Relaxed point defects in BaIn2Se4 (Fddd)

Each is one defect in a periodic cell, named by the atoms that it adds and removes. Nearby atoms may have rearranged, and its site needn't be the most stable one. Unless it was free, the lattice is the bulk crystal's, which may come from another functional.

Mn in place of one In atom (Ba8In15MnSe32, charge +4, atomic moments summing to 3.5 μB), loosely relaxed in r2SCAN+rVV10:
56
Lattice="-6.8197 11.2646 0 -6.8197 -11.2646 0 -6.8197 0 11.3838" pbc="T T T"
In -8.515 -5.914 0.007
Se -7.039 -3.735 0.02
Se -10.018 -1.918 0.02
In -12.481 -1.257 0.009
In -5.124 -0.281 0.012
In -8.529 0.256 0.003
In -5.098 5.913 0.011
Se -6.725 -7.709 0.053
Se -10.229 5.609 1.945
Se -10.218 -5.633 1.984
Se -13.666 -0.01 1.979
Se -6.827 0 1.971
Ba -11.889 2.761 2.822
Ba -5.132 2.822 2.845
Ba -8.559 8.437 2.794
Ba -8.56 -2.798 2.866
Se -10.238 -0.033 3.716
Se -3.418 -0.008 3.719
Se -6.842 5.665 3.732
Se -6.583 -5.413 3.877
Se -10.417 -7.473 5.709
In -7.968 -6.803 5.692
In -11.962 -5.334 5.709
Se -10.156 -3.557 5.716
Se -6.786 -2.2 5.717
Se -13.938 -1.883 5.67
In -11.453 -1.279 5.679
In -5.057 -0.246 5.706
In -15.348 0.334 5.679
In -9.092 1.209 5.702
Se -6.619 1.838 5.716
Se -13.563 2.158 5.662
Se -10.328 3.521 5.665
In -8.503 5.245 5.674
Mn -12.585 6.997 5.7
Se -10.358 7.395 5.674
Se -13.422 5.851 7.52
Se -13.701 -5.625 7.65
Se -17.025 0.005 7.667
Se -10.284 -0.036 7.664
Ba -15.373 -2.827 8.544
Ba -11.902 2.777 8.499
Ba -11.946 -8.44 8.583
Ba -8.559 -2.779 8.567
Se -10.197 -5.635 9.372
Se -13.645 -0.021 9.427
Se -6.806 -0.008 9.405
Se -10.212 5.603 9.435
Se -13.398 3.733 11.325
In -11.393 -4.397 11.351
Se -10.151 -2.072 11.372
In -7.992 1.241 11.375
Se -10.457 1.894 11.376
Se -17.131 2.056 11.372
In -15.869 4.368 11.365
Se -13.731 7.687 11.367

Mn in place of one In atom (Ba8In15MnSe32, charge +2, atomic moments summing to 3.6 μB), loosely relaxed in r2SCAN+rVV10:
56
Lattice="-6.8197 11.2646 0 -6.8197 -11.2646 0 -6.8197 0 11.3838" pbc="T T T"
In -4.563 -4.405 0.023
Se -10.007 -1.921 0.02
In -12.463 -1.242 0.009
In -5.112 -0.26 0
In -8.526 0.253 0.024
Se -10.295 2.075 0.031
Se -6.577 3.715 0
In -9.033 4.383 0.026
Se -10.225 -5.622 1.939
Se -13.663 0.015 1.966
Se -6.805 0.002 1.977
Se -10.188 5.631 2.016
Ba -11.941 2.799 2.83
Ba -5.104 2.834 2.846
Ba -8.547 8.489 2.783
Ba -8.507 -2.846 2.864
Se -6.798 -5.628 3.696
Se -10.24 -0.083 3.728
Se -3.448 0.026 3.731
Se -6.66 5.716 3.923
Se -10.532 -7.21 5.714
In -7.981 -6.809 5.693
Mn -11.956 -5.338 5.707
Se -10.253 -3.748 5.71
Se -6.912 -2.095 5.712
Se -13.912 -1.91 5.659
In -11.442 -1.328 5.682
In -5.148 -0.259 5.704
In -15.36 0.265 5.677
In -9.051 1.154 5.697
Se -6.616 1.914 5.722
Se -13.633 2.125 5.667
Se -10.282 3.495 5.664
In -8.59 5.373 5.679
In -12.454 6.874 5.685
Se -10.003 7.563 5.668
Se -13.509 -5.563 7.465
Se -17.055 0.039 7.649
Se -10.273 -0.092 7.651
Se -13.6 5.64 7.681
Ba -15.364 -2.79 8.548
Ba -11.941 2.792 8.502
Ba -11.919 -8.442 8.586
Ba -8.513 -2.852 8.556
Se -10.214 -5.651 9.434
Se -13.655 -0.003 9.428
Se -6.8 -0.019 9.39
Se -10.182 5.599 9.376
In -7.998 1.237 11.348
In -11.905 5.887 11.335
Se -13.558 -7.716 11.37
In -15.326 -5.891 11.379
Se -13.84 -3.722 11.381
Se -10.155 -2.078 11.352
Se -10.451 1.916 11.365
Se -13.693 7.698 11.381

Mn in place of one In atom (Ba8In15MnSe32, atomic moments summing to 3.8 μB), loosely relaxed in r2SCAN+rVV10:
56
Lattice="-6.8197 11.2646 0 -6.8197 -11.2646 0 -6.8197 0 11.3838" pbc="T T T"
In -8.53 -5.885 0.015
Se -7.041 -3.714 0.021
Se -10.004 -1.936 0.043
In -12.458 -1.234 0.028
In -8.521 0.238 0.004
In -1.183 1.22 0.006
Se -10.287 2.077 0.022
In -5.105 5.901 0.007
Se -6.761 -7.716 0.06
Se -10.234 -5.621 1.992
Se -13.664 -0.006 1.999
Se -6.799 -0.008 1.964
Se -10.231 5.624 1.959
Ba -5.132 2.822 2.834
Ba -8.575 8.445 2.823
Ba -8.484 -2.817 2.929
Ba -11.914 2.798 2.86
Se -10.198 -0.013 3.708
Se -3.429 0.007 3.722
Se -6.837 5.649 3.718
Se -6.707 -5.57 3.852
Se -10.48 -7.534 5.716
In -8.033 -6.855 5.687
In -11.982 -5.363 5.706
Se -10.188 -3.556 5.719
Se -6.803 -2.158 5.737
Se -13.868 -1.914 5.666
In -11.412 -1.229 5.684
In -5.114 -0.265 5.709
In -15.355 0.254 5.682
In -9.027 1.21 5.699
Se -6.581 1.913 5.719
Se -13.603 2.101 5.662
Se -10.274 3.512 5.661
In -8.585 5.422 5.667
Mn -12.508 6.892 5.693
Se -10.163 7.51 5.658
Se -13.55 5.719 7.53
Se -13.704 -5.636 7.655
Se -17.035 0.023 7.668
Se -10.241 -0.01 7.675
Ba -15.393 -2.82 8.511
Ba -8.499 -2.802 8.514
Ba -11.922 2.812 8.461
Ba -11.951 -8.439 8.598
Se -10.216 -5.632 9.367
Se -13.658 -0.002 9.402
Se -6.791 0 9.415
Se -10.218 5.619 9.424
Se -10.161 -2.084 11.342
Se -10.454 1.921 11.348
Se -13.412 3.725 11.319
In -11.403 -4.403 11.353
In -11.936 -0.257 11.357
In -15.871 4.4 11.367
Se -13.712 7.715 11.37

Mn in place of one In atom (Ba8In15MnSe32, charge -2, atomic moments summing to 3.9 μB), relaxed in r2SCAN+rVV10:
56
Lattice="-6.8197 11.2646 0 -6.8197 -11.2646 0 -6.8197 0 11.3838" pbc="T T T"
Se -6.765 -7.667 0.006
In -8.539 -5.825 0.033
In -4.651 -4.526 -0.001
Se -9.905 -2.037 0.031
In -8.512 0.167 0.007
Se -10.298 2.009 0.03
Se -6.851 7.807 0.014
In -12.362 -1.056 0.066
Se -10.274 -5.61 1.983
Se -6.773 -0.01 1.965
Se -10.152 5.555 2.01
Se -13.8 0.096 2.071
Ba -5.094 2.823 2.842
Ba -8.573 8.443 2.793
Ba -8.468 -2.841 2.939
Ba -11.979 2.838 2.857
Se -6.791 -5.613 3.706
Se -10.209 -0.002 3.706
Se -3.442 -0.001 3.72
Se -6.811 5.638 3.717
Se -13.867 -1.904 5.641
In -8.589 5.447 5.649
Se -10.107 7.537 5.633
Se -10.415 -7.524 5.711
In -7.954 -6.764 5.705
In -11.954 -5.39 5.706
Se -10.194 -3.545 5.747
Se -6.864 -2.144 5.741
In -11.416 -1.21 5.692
In -5.142 -0.303 5.696
In -15.357 0.272 5.661
In -9.018 1.21 5.7
Se -6.572 1.918 5.697
Se -13.602 2.107 5.687
Se -10.266 3.514 5.67
Mn -12.514 6.858 5.675
Se -13.691 -5.652 7.646
Se -17.042 0.012 7.649
Se -10.232 -0.007 7.677
Se -13.555 5.658 7.666
Ba -15.407 -2.836 8.476
Ba -11.959 2.845 8.479
Ba -11.937 -8.452 8.58
Ba -8.451 -2.85 8.556
Se -10.183 -5.695 9.362
Se -13.642 -0.007 9.397
Se -6.87 0.062 9.361
Se -10.232 5.618 9.431
Se -10.182 -2.148 11.34
Se -10.477 1.923 11.34
Se -13.92 -3.639 11.382
In -11.91 -0.288 11.352
In -8.012 1.251 11.372
Se -13.397 3.707 11.371
In -15.868 4.354 11.372
In -11.97 5.928 11.38

Mn in place of one In atom (Ba8In15MnSe32, charge -1, atomic moments summing to 4.5 μB), loosely relaxed in r2SCAN+rVV10:
56
Lattice="-6.8197 11.2646 0 -6.8197 -11.2646 0 -6.8197 0 11.3838" pbc="T T T"
Se -6.762 -7.722 0.012
In -8.526 -5.882 0.037
Se -10.004 -1.936 0.042
In -12.459 -1.237 0.039
In -8.525 0.241 0.007
Se -10.293 2.08 0.028
Se -6.894 7.714 0.01
Se -10.256 -5.615 1.981
Se -13.673 0.002 1.998
Se -6.796 -0.006 1.96
Se -10.226 5.624 1.96
Ba -8.585 8.439 2.848
Ba -8.462 -2.841 2.938
Ba -11.963 2.848 2.868
Ba -5.102 2.825 2.865
Se -6.795 -5.616 3.701
Se -10.2 0.002 3.705
Se -3.431 0.003 3.724
Se -6.82 5.641 3.721
Se -10.418 -7.517 5.722
In -7.956 -6.765 5.697
In -11.962 -5.387 5.708
Se -10.199 -3.545 5.719
Se -6.853 -2.139 5.718
Se -13.861 -1.897 5.666
In -11.406 -1.208 5.687
In -5.129 -0.303 5.703
In -15.355 0.273 5.681
In -9.019 1.216 5.697
Se -6.569 1.908 5.719
Se -13.604 2.108 5.663
Se -10.258 3.522 5.661
In -8.585 5.454 5.671
Mn -12.521 6.848 5.674
Se -10.112 7.537 5.657
Se -13.685 -5.648 7.657
Se -17.04 0.015 7.661
Se -10.229 -0.001 7.679
Se -13.571 5.656 7.667
Ba -15.411 -2.836 8.482
Ba -8.46 -2.85 8.499
Ba -11.963 2.846 8.456
Ba -11.929 -8.442 8.572
Se -10.241 -5.629 9.387
Se -13.665 -0.002 9.4
Se -6.783 -0.013 9.414
Se -10.211 5.609 9.433
Se -10.162 -2.087 11.34
Se -10.456 1.921 11.345
In -11.419 -4.404 11.368
Se -13.871 -3.702 11.382
In -11.937 -0.256 11.351
In -8.002 1.218 11.376
Se -13.416 3.698 11.372
In -15.867 4.404 11.364
In -11.942 5.882 11.377

Mn in place of one In atom (Ba8In15MnSe32, charge +1, atomic moments summing to 3 μB), loosely relaxed in r2SCAN+rVV10:
56
Lattice="-6.8197 11.2646 0 -6.8197 -11.2646 0 -6.8197 0 11.3838" pbc="T T T"
In -4.557 -4.412 0.031
Se -10.007 -1.926 0.03
In -12.459 -1.223 0.009
In -8.517 0.246 0.023
Se -10.283 2.078 0.031
Se -6.573 3.723 0.007
In -9.033 4.391 0.019
Se -6.863 7.706 0.005
Se -10.221 -5.635 1.947
Se -13.665 0.014 1.977
Se -6.801 -0.009 1.981
Se -10.178 5.622 2.023
Ba -11.94 2.797 2.826
Ba -5.102 2.823 2.841
Ba -8.551 8.495 2.777
Ba -8.502 -2.847 2.864
Se -6.8 -5.629 3.694
Se -10.237 -0.086 3.725
Se -3.449 0.03 3.726
Se -6.665 5.711 3.922
Se -10.535 -7.208 5.715
In -7.981 -6.801 5.693
Mn -11.964 -5.339 5.707
Se -10.266 -3.743 5.708
Se -6.907 -2.094 5.715
Se -13.915 -1.916 5.662
In -11.449 -1.313 5.68
In -5.144 -0.251 5.704
In -15.366 0.261 5.678
In -9.042 1.136 5.699
Se -6.615 1.923 5.719
Se -13.642 2.13 5.664
Se -10.28 3.48 5.667
In -8.6 5.368 5.676
In -12.457 6.874 5.685
Se -10.004 7.563 5.662
Se -13.516 -5.566 7.463
Se -10.271 -0.098 7.656
Se -17.055 0.042 7.655
Se -13.597 5.64 7.684
Ba -11.943 2.792 8.503
Ba -11.916 -8.446 8.592
Ba -15.371 -2.779 8.551
Ba -8.506 -2.849 8.563
Se -10.217 -5.644 9.427
Se -13.659 0.007 9.415
Se -6.797 -0.014 9.387
Se -10.179 5.612 9.371
In -11.895 5.892 11.34
Se -13.564 -7.721 11.366
In -15.331 -5.892 11.376
Se -13.836 -3.725 11.371
Se -10.163 -2.081 11.354
In -11.941 -0.256 11.376
In -8 1.223 11.354
Se -10.451 1.917 11.353
